Relaxed surfaces of Hf9Te16Bi6 (P-3)

Miller indices refer to the conventional cell with roughly a = 7.9 Å, c = 18.6 Å. A slab's termination, or an adsorbate's site, needn't be the most stable one. Unless it was free, the lattice is the bulk crystal's, which may come from another functional.

A (0001) slab (6 Bi, 9 Hf and 16 Te atoms), relaxed in r2SCAN+rVV10 with the first 13 atoms held:
31
Lattice="7.8976 0 0 -3.9488 6.8395 0 0 0 30.1739" pbc="T T F"
Te 1.948 1.105 12.445
Te 5.967 1.134 12.445
Te 3.932 4.6 12.445
Te 0 4.56 12.479
Hf 3.964 0.072 14.156
Hf 2.029 3.371 14.156
Hf 5.853 3.397 14.156
Hf 0 0 14.3
Te 3.949 2.28 15.968
Te -0.005 2.373 15.976
Te 1.896 5.649 15.976
Te -1.891 5.657 15.976
Hf 0 0 17.559
Bi 2.619 0.022 7.422
Bi 6.569 2.257 7.422
Bi 2.658 4.56 7.422
Bi 1.3 2.303 9.03
Bi -2.605 4.562 9.03
Bi 1.304 6.814 9.03
Te 2.054 1.186 19.153
Te 5.844 1.186 19.153
Te 3.949 4.468 19.153
Te 0 4.56 19.158
Hf 0 0 20.819
Hf -1.906 3.459 20.981
Hf 1.907 3.459 20.981
Hf -0.001 6.761 20.981
Te 3.949 2.28 22.617
Te -0.001 2.237 22.691
Te -2.012 5.722 22.691
Te 2.012 5.721 22.691

A (01-11) slab (12 Bi, 18 Hf and 32 Te atoms), relaxed in r2SCAN+rVV10 with the first 25 atoms held:
62
Lattice="7.8976 0 0 -3.9488 19.7421 0 0 0 27.404" pbc="T T F"
Bi 5.227 11.009 11.717
Te -2.001 14.561 11.68
Te 2.018 14.551 11.653
Hf 0.015 16.524 12.056
Hf 3.949 16.684 12.074
Bi 2.596 9.524 12.312
Te 3.949 2.283 12.532
Te 0.005 2.308 12.622
Te -1.891 18.666 12.602
Te 1.896 18.669 12.61
Hf 5.869 4.361 12.927
Hf 2.044 4.37 12.952
Te 0 6.346 13.462
Te 3.965 6.391 13.488
Bi 1.317 11.821 13.916
Bi -1.317 10.291 14.389
Te 3.932 15.72 14.817
Te 0 15.766 14.843
Hf -2.044 17.742 15.353
Hf 2.029 17.751 15.378
Te 3.944 0.062 15.683
Te 1.891 3.446 15.703
Te 6.002 3.443 15.695
Te 0 0.087 15.773
Bi 5.302 12.588 15.993
Te 3.924 13.957 7.721
Te -0.028 13.695 7.899
Bi 5.148 10.582 8.665
Te 1.964 1.19 9.032
Te 5.908 1.184 9.048
Hf -1.934 15.354 9.04
Hf 1.902 15.364 9.022
Te 3.937 17.444 9.172
Bi 2.804 8.792 9.256
Te -0.018 17.46 9.292
Hf -0.012 3.035 9.972
Hf 3.932 3.076 9.972
Te 1.963 5.119 10.12
Te 5.906 5.117 10.098
Bi 1.011 11.007 10.146
Bi -1.06 8.809 10.443
Hf -0.001 0.025 10.852
Hf 3.929 5.376 16.204
Hf -0.043 5.541 16.223
Bi 2.974 10.758 16.284
Te 1.963 7.527 16.593
Te 5.842 7.549 16.605
Bi 1.186 13.014 16.939
Hf 3.945 2.329 17.465
Bi -0.778 10.817 17.536
Te -1.987 16.962 18.186
Te 1.962 16.971 18.193
Hf 3.943 19.011 18.329
Hf -0.016 19.058 18.331
Te -0.03 4.662 18.991
Te 3.922 4.675 19.123
Hf 1.892 6.778 19.235
Hf 5.935 6.782 19.247
Te 1.956 1.167 19.253
Te 5.916 1.159 19.264
Te 3.917 8.314 20.372
Te -0.021 8.414 20.374

A (11-21) slab (30 Bi, 45 Hf and 80 Te atoms), relaxed in r2SCAN+rVV10 with the first 35 atoms held:
155
Lattice="13.6791 0 0 -6.8395 18.9358 0 0 0 36.528" pbc="T T F"
Te 1.182 2.767 15.921
Te 8.03 2.801 16.079
Te 5.649 18.606 16.587
Te -1.182 18.639 16.745
Hf -3.443 16.828 16.974
Hf 3.371 16.854 17.096
Te 9.119 6.616 17.205
Te 2.239 6.652 17.214
Bi 2.301 11.752 17.417
Te 1.105 15.163 17.373
Te 7.974 15.178 17.442
Hf 6.768 4.973 17.539
Bi -2.257 11.767 17.49
Bi 6.796 11.76 17.454
Hf 0 4.835 17.584
Te 4.56 3.203 17.932
Te 11.306 3.197 17.938
Hf 0 1.647 18.264
Te 2.373 0.097 18.59
Te 9.119 0.09 18.596
Hf 6.84 17.395 18.944
Bi 9.097 10.462 19.038
Hf 0.072 17.257 18.989
Te -1.134 7.052 19.086
Bi 0.043 10.47 19.073
Bi 4.539 10.478 19.111
Te 5.734 7.066 19.155
Te -2.28 15.614 19.323
Te 4.6 15.577 19.314
Hf 3.469 5.376 19.432
Hf 10.282 5.402 19.554
Te 8.022 3.59 19.783
Te 1.191 3.624 19.941
Te 5.649 0.493 20.449
Te 12.497 0.527 20.607
Te 5.65 3.909 7.278
Te 1.151 1.35 7.975
Hf 3.39 2.95 8.429
Te 5.707 16.769 8.704
Te 1.264 14.01 9.192
Te 9.051 4.78 9.297
Te 2.178 5.107 9.558
Hf 3.484 15.475 9.78
Te 11.374 1.634 9.944
Hf 6.661 3.575 9.913
Hf 0.1 3.116 10.023
Hf 0.012 0.007 10.344
Bi 5.631 10.548 10.35
Te 4.608 1.561 10.39
Te -4.51 17.282 10.622
Te 2.247 17.536 10.999
Te -1.112 5.391 11.293
Bi 0.778 10.613 11.334
Te -2.177 14.153 11.304
Hf 6.753 15.973 11.286
Hf 0.228 15.489 11.396
Te 5.642 5.569 11.503
Bi -3.792 10.76 11.531
Hf 10.268 3.757 11.608
Te 4.713 13.948 11.653
Bi 3.438 9.002 11.78
Hf 3.414 3.786 11.907
Bi 7.456 8.96 11.907
Te 7.952 2.011 11.974
Te 1.194 1.891 12.246
Bi -1.517 8.887 12.458
Te -1.091 17.742 12.641
Te 5.696 17.977 12.867
Hf -3.426 16.03 13.018
Te 9.1 5.808 13.288
Hf 3.502 16.11 13.271
Te 2.218 5.834 13.406
Te 7.957 14.41 13.368
Hf -0.08 4.109 13.692
Te 1.263 14.337 13.655
Hf 6.81 4.049 13.766
Bi 4.227 10.943 13.948
Te 11.344 2.403 13.972
Te 4.46 2.355 14.115
Bi -0.198 11.272 14.149
Hf 6.843 0.831 14.38
Bi 9.14 11.317 14.421
Te -4.497 18.17 14.676
Te 2.397 18.272 14.747
Hf 6.936 16.475 15.126
Hf 0.044 16.596 15.114
Te 5.687 6.248 15.24
Bi 6.685 9.577 15.235
Te -1.103 6.213 15.278
Bi 1.981 9.548 15.437
Te -2.247 14.815 15.353
Hf 10.29 4.545 15.514
Te 4.625 14.772 15.491
Bi -2.493 9.388 15.628
Hf 3.449 4.575 15.715
Hf 3.39 17.654 20.813
Bi -4.347 12.842 20.9
Te 2.214 7.457 21.037
Hf -3.45 17.685 21.014
Bi 4.859 12.681 21.091
Te 9.086 7.414 21.175
Bi 0.154 12.652 21.293
Te -5.737 16.016 21.25
Te 1.152 15.982 21.288
Hf 6.796 5.634 21.414
Hf -0.096 5.755 21.402
Te 4.442 3.957 21.781
Te 11.336 4.06 21.852
Hf 6.836 2.463 22.148
Bi -2.3 10.912 22.107
Te 9.219 0.939 22.413
Bi 7.038 10.958 22.379
Te 2.335 0.891 22.556
Bi 2.613 11.287 22.58
Hf 6.92 18.121 22.836
Hf 0.029 18.181 22.762
Te 5.577 7.892 22.873
Te 4.622 16.396 23.122
Te -1.118 7.82 23.16
Te -2.261 16.422 23.24
Hf 3.337 6.12 23.257
Hf 10.265 6.199 23.51
Te 1.143 4.253 23.661
Te 7.931 4.488 23.887
Bi 8.357 13.342 24.07
Te 12.486 1.403 24.282
Te 5.727 1.283 24.554
Bi -0.616 13.27 24.621
Hf 3.426 18.444 24.621
Bi 3.402 13.228 24.748
Te 2.127 8.282 24.875
Hf -3.429 18.473 24.92
Bi -3.047 11.469 24.997
Te 1.198 16.66 25.025
Hf 6.612 6.741 25.132
Hf 0.086 6.257 25.242
Te 9.016 8.077 25.224
Bi 6.061 11.616 25.194
Te -5.728 16.839 25.235
Te 4.592 4.693 25.529
Te 11.349 4.948 25.906
Te 9.071 1.733 26.138
Hf -0.012 3.287 26.184
Bi 1.209 11.682 26.178
Hf 13.579 0.178 26.505
Te 2.305 1.66 26.584
Hf 0.178 18.654 26.615
Hf 3.356 6.754 26.748
Te 4.662 17.122 26.97
Te -2.211 17.45 27.231
Te 5.575 8.22 27.335
Te 1.132 5.461 27.824
Hf 10.289 0.344 28.099
Te 12.528 1.944 28.553
Te 1.19 18.321 29.25

A (2-1-11) slab (30 Bi, 45 Hf and 80 Te atoms), relaxed in r2SCAN+rVV10 with the first 35 atoms held:
155
Lattice="13.6791 0 0 6.8395 18.9358 0 0 0 36.4954" pbc="T T F"
Te 5.649 14.521 15.91
Te 12.497 14.487 16.068
Te 8.022 17.62 16.566
Te 14.87 17.586 16.724
Hf 10.308 0.458 16.973
Hf 3.443 0.432 17.095
Te 4.6 10.643 17.165
Te 11.399 10.673 17.188
Te 5.705 2.129 17.341
Te 12.574 2.114 17.409
Hf 13.751 12.31 17.553
Hf 6.84 12.454 17.568
Bi 9.14 7.101 17.734
Bi 4.582 7.086 17.807
Bi 13.636 7.093 17.772
Te 9.213 14.094 17.913
Te 15.959 14.085 17.916
Hf 6.84 15.642 18.248
Te 11.399 17.198 18.58
Te 18.146 17.19 18.583
Bi 2.257 5.262 18.689
Bi 6.883 5.255 18.724
Bi 11.378 5.247 18.762
Hf 6.768 0.038 18.943
Hf 6.84 18.83 18.927
Te 7.945 10.234 19.086
Te 14.813 10.219 19.155
Te 2.239 1.705 19.331
Te 9.119 1.675 19.307
Hf 17.076 11.916 19.401
Hf 10.21 11.89 19.522
Te 12.488 13.697 19.772
Te 5.657 13.664 19.93
Te 14.861 16.797 20.428
Te 8.03 16.763 20.586
Te 14.886 13.426 7.252
Te 19.403 15.936 7.969
Hf 17.147 14.367 8.421
Te 1.114 0.559 8.727
Te 5.524 3.367 9.243
Te 11.477 12.521 9.28
Te 4.676 12.2 9.545
Hf 3.323 1.866 9.815
Hf 13.854 13.76 9.877
Te 9.162 15.659 9.941
Hf 6.767 14.162 10.028
Hf 6.843 17.28 10.344
Te 15.925 15.761 10.376
Te 18.18 18.888 10.636
Te 11.425 18.73 10.987
Te 9.082 3.082 11.227
Hf 13.717 1.307 11.315
Bi 14.445 8.158 11.336
Bi 5.533 8.712 11.314
Te 7.964 11.878 11.301
Hf 6.632 1.816 11.36
Bi 9.988 8.366 11.422
Bi 7.596 6.478 11.534
Te 14.89 11.788 11.475
Bi 12.107 6.188 11.613
Bi 3.41 6.59 11.587
Hf 10.254 13.533 11.602
Te 2.068 3.335 11.724
Hf 17.121 13.538 11.888
Te 12.561 15.305 11.95
Te 5.68 15.389 12.25
Te 14.757 18.482 12.622
Te 8.008 18.256 12.862
Hf 10.26 1.22 13.02
Hf 3.37 1.2 13.292
Te 11.462 11.492 13.259
Te 12.503 2.87 13.395
Te 4.609 11.477 13.39
Te 5.639 2.966 13.63
Hf 6.936 13.142 13.717
Hf 13.713 13.272 13.74
Te 9.182 14.873 13.966
Bi 15.768 7.985 14.124
Te 16.063 14.956 14.1
Bi 11.247 7.615 14.211
Bi 6.559 7.798 14.174
Hf 13.669 16.465 14.368
Te 11.279 17.95 14.743
Te 18.182 18.031 14.675
Bi 8.895 5.813 14.998
Bi 4.333 5.864 15.018
Hf 6.792 0.694 15.095
Hf 13.588 0.795 15.1
Bi 13.834 5.825 15.053
Te 14.787 11.063 15.238
Te 7.992 11.029 15.276
Te 9.099 2.444 15.365
Te 2.211 2.526 15.491
Hf 10.258 12.73 15.49
Hf 17.048 12.726 15.695
Hf 10.311 18.558 20.8
Te 4.629 9.822 21.005
Hf 17.1 18.554 21.005
Te 11.419 9.904 21.13
Te 12.527 1.319 21.22
Te 5.731 1.285 21.258
Bi 6.685 6.523 21.443
Hf 6.93 11.553 21.396
Hf 13.727 11.654 21.4
Bi 2.506 6.484 21.477
Bi 11.624 6.535 21.497
Te 9.176 13.253 21.82
Te 16.079 13.334 21.752
Hf 13.689 14.819 22.128
Bi 13.959 4.55 22.322
Bi 9.271 4.733 22.285
Bi 4.751 4.363 22.372
Te 11.296 16.328 22.395
Te 18.176 16.411 22.529
Hf 13.645 18.012 22.756
Hf 6.744 18.142 22.779
Te 14.879 9.382 22.865
Te 2.23 0.871 23.106
Te 8.015 9.478 23.1
Te 9.057 0.856 23.237
Hf 17.149 11.148 23.204
Hf 10.258 11.128 23.476
Te 5.671 13.028 23.634
Te 12.601 12.802 23.873
Te 7.999 15.895 24.246
Te 14.797 15.979 24.546
Hf 10.237 17.745 24.607
Te 4.771 9.013 24.772
Bi 3.43 5.758 24.908
Bi 8.412 6.16 24.882
Hf 17.104 17.751 24.894
Te 5.629 0.56 25.02
Bi 12.923 5.87 24.961
Bi 10.531 3.982 25.073
Hf 13.887 10.532 25.135
Te 12.555 0.47 25.194
Bi 14.986 3.636 25.181
Bi 6.073 4.19 25.159
Hf 6.802 11.041 25.181
Te 11.437 9.266 25.268
Te 15.933 12.554 25.509
Te 9.178 12.396 25.859
Te 11.433 15.523 26.12
Hf 6.836 14.004 26.152
Hf 6.912 17.122 26.468
Te 18.196 15.625 26.555
Hf 13.504 17.524 26.619
Hf 17.196 10.482 26.68
Te 2.164 0.148 26.951
Te 15.881 18.763 27.216
Te 14.994 8.981 27.252
Te 5.726 11.789 27.769
Hf 10.211 16.917 28.074
Te 7.955 15.347 28.527
Te 12.472 17.857 29.243

A (02-23) slab (24 Bi, 36 Hf and 64 Te atoms), relaxed in r2SCAN+rVV10 with the first 52 atoms held:
124
Lattice="7.8976 0 0 -3.9488 42.3426 0 0 0 28.7197" pbc="T T F"
Hf 0 25.68 11.812
Hf 3.934 25.841 11.805
Te 0 6.654 11.927
Te 3.965 6.703 11.946
Te -1.948 27.838 11.88
Te 1.931 27.852 11.905
Te -2.001 37.333 11.912
Te 2.018 37.319 11.886
Hf 0.015 39.33 11.986
Hf 3.949 39.491 11.98
Hf 2.029 18.218 12.092
Hf 5.853 18.205 12.069
Te -0.005 20.293 12.083
Bi 6.58 10.694 12.245
Te 3.949 20.332 12.168
Te -1.891 41.53 12.202
Te 1.896 41.534 12.209
Bi -2.67 33.827 12.487
Bi 2.596 32.449 13.3
Hf 0 22.828 13.391
Bi 5.302 13.208 13.483
Bi 2.67 11.829 14.296
Bi 1.317 34.963 14.537
Te 1.891 4.127 14.581
Te 6.002 4.123 14.574
Te 3.949 25.325 14.614
Te 0.005 25.364 14.7
Hf -2.029 27.439 14.691
Hf 2.044 27.452 14.714
Hf 3.949 6.166 14.803
Hf -0.015 6.326 14.796
Te 3.932 38.954 14.837
Te 2.001 8.324 14.871
Te 5.88 8.338 14.896
Te 1.948 17.819 14.903
Te 5.967 17.805 14.878
Te 0 29.482 14.918
Te 3.965 29.531 14.937
Te 0 39.003 14.856
Hf 3.964 19.816 14.978
Hf 0 19.977 14.971
Te 3.944 0.779 15.075
Hf -2.044 41.034 15.061
Hf 2.029 41.046 15.084
Te 0 0.817 15.16
Te -2.053 22.02 15.2
Te 2.057 22.016 15.193
Bi -1.317 33.522 15.237
Bi 1.278 14.313 15.479
Bi 6.544 12.935 16.291
Hf 3.949 3.314 16.383
Bi -2.596 36.036 16.474
Te -0.009 35.907 8.3
Te 3.953 36.015 8.255
Te 1.991 0.889 8.401
Te 5.926 0.895 8.39
Bi 0.858 10.84 8.571
Te 1.997 4.914 8.859
Te 5.922 4.91 8.859
Te 3.954 39.79 8.992
Hf 0.013 2.846 9.08
Hf 3.956 2.863 9.127
Te 0.003 39.821 9.127
Hf -1.926 37.693 9.182
Hf 1.936 37.692 9.159
Bi 6.395 9.207 9.489
Bi 4.783 11.665 10.002
Hf 0.001 -0.004 10.326
Bi 2.472 9.99 10.949
Te -0.002 16.628 11.022
Bi 0.843 12.521 11.12
Te 3.932 16.38 11.286
Te -1.994 23.75 11.315
Te 1.986 23.745 11.311
Bi 0.843 34.006 11.478
Te 0.009 2.48 11.815
Te 3.952 2.467 11.794
Hf 5.885 4.637 11.762
Hf 2.032 4.651 11.767
Bi -0.814 31.588 12.273
Bi 4.511 15.054 16.12
Bi 2.988 12.563 17.247
Bi 2.974 34.352 17.384
Hf 1.919 7.943 17.598
Hf 5.999 7.955 17.619
Te -1.936 26.844 17.558
Te 1.898 26.846 17.571
Te 0.005 5.836 17.685
Hf -0.04 28.999 17.728
Hf 0.006 0.432 17.813
Hf 3.951 0.474 17.8
Te 3.959 5.841 17.758
Te -0.002 19.328 17.818
Te 3.951 19.411 17.831
Hf 3.928 28.874 17.787
Te -2.046 31.095 17.893
Te 1.969 31.064 17.867
Hf -1.909 21.411 18.003
Hf 1.909 21.408 17.998
Te -0.001 23.603 17.984
Te 3.944 23.562 17.97
Te -1.972 40.729 17.979
Te 1.979 40.73 17.998
Bi 1.343 36.794 18.084
Te 0.026 9.834 18.312
Te 1.981 2.444 18.408
Te 5.923 2.443 18.405
Bi -0.799 34.734 18.669
Te 3.958 9.41 18.848
Bi -2.517 37.052 19.414
Hf 3.934 26.038 19.451
Bi 2.974 35.424 20.24
Te -0.005 28.552 20.642
Hf -1.921 30.663 20.6
Hf 1.903 30.667 20.584
Hf -0.008 23.198 20.65
Hf 3.939 23.202 20.702
Te 3.939 28.581 20.764
Te -1.964 21.146 20.906
Te 1.949 21.145 20.903
Te -1.978 25.161 21.387
Te 1.961 25.158 21.394
Te 0.005 32.521 21.398
Te 3.95 32.184 21.764

A (01-13) slab (18 Bi, 27 Hf and 48 Te atoms), relaxed in r2SCAN+rVV10 with the first 47 atoms held:
93
Lattice="7.8976 0 0 -3.9488 27.6402 0 0 0 30.2776" pbc="T T F"
Bi -1.353 14.147 11.929
Te 2.001 9.325 12.083
Te 5.88 9.346 12.102
Bi 5.266 16.927 12.283
Te -1.891 27.457 12.524
Te 1.896 27.463 12.53
Hf 3.949 7.261 12.719
Hf -0.015 7.411 12.66
Hf 0.015 25.306 13.035
Hf 3.949 25.456 12.976
Te 1.891 5.261 13.171
Te 6.002 5.255 13.165
Bi 2.632 15.791 13.412
Te -2.001 23.393 13.612
Te 2.018 23.372 13.593
Bi 1.353 18.57 13.766
Te 0.017 11.919 14.424
Te 3.949 11.866 14.422
Te 3.944 2.254 14.725
Te 0 2.319 14.793
Hf 1.92 9.86 14.871
Hf 5.993 9.88 14.888
Bi -1.278 17.531 14.983
Hf 3.949 5.077 15.139
Bi -2.67 20.264 15.295
Hf 1.905 0.275 15.389
Hf 5.978 0.295 15.407
Te 0 7.836 15.485
Te 3.954 7.9 15.553
Te 0 25.929 15.855
Te 3.932 25.876 15.853
Bi 2.596 19.224 16.511
Te -1.948 14.402 16.665
Te 1.931 14.423 16.685
Bi 1.317 22.004 16.865
Te 1.896 4.9 17.112
Te 6.006 4.894 17.107
Hf 3.934 12.488 17.243
Hf 0 12.339 17.301
Hf 0.015 2.743 17.617
Hf 3.949 2.893 17.559
Te 2.053 10.332 17.748
Te 5.84 10.338 17.753
Bi -1.317 20.868 17.995
Te 2.018 0.809 18.176
Te 5.896 0.83 18.195
Bi -2.596 23.648 18.349
Te 1.99 4.058 7.517
Te 5.908 4.057 7.514
Te 1.983 0.11 8.379
Te 5.915 0.11 8.378
Hf 0.001 2.176 8.388
Hf 3.949 2.211 8.439
Bi 4.904 14.934 9.548
Te -0.003 6.749 9.82
Te 3.947 6.829 9.807
Te 3.946 24.688 10.085
Te 0 24.729 10.165
Hf 2.027 4.819 10.337
Hf 5.867 4.818 10.333
Hf 3.949 27.552 10.498
Te 3.95 20.854 10.626
Bi 1.092 15.611 10.801
Bi 2.95 13.276 10.874
Te -0.014 20.749 10.855
Hf 1.92 22.737 10.924
Hf -1.927 22.752 10.944
Te -0.001 2.769 11.079
Te 3.947 2.761 11.08
Te 0.001 7.378 19.2
Te 3.952 7.382 19.199
Hf -2.021 15.034 19.337
Hf 2.031 15.046 19.355
Te 3.963 17.032 19.459
Te 0 16.937 19.622
Bi 2.857 22.301 19.573
Bi 1.327 24.935 19.71
Hf 0 10.238 19.779
Hf 2.031 5.325 19.944
Hf 5.874 5.324 19.941
Te 3.95 13.052 20.113
Te 0.001 13.102 20.199
Te 3.952 3.315 20.474
Te 0.006 3.391 20.462
Bi -2.918 25.974 20.94
Bi -1.094 23.603 20.968
Hf 3.951 7.935 21.839
Hf 0.002 7.971 21.889
Te 1.985 10.036 21.897
Te 5.917 10.036 21.902
Bi 2.916 24.329 22.16
Te 1.992 6.089 22.764
Te 5.91 6.087 22.761
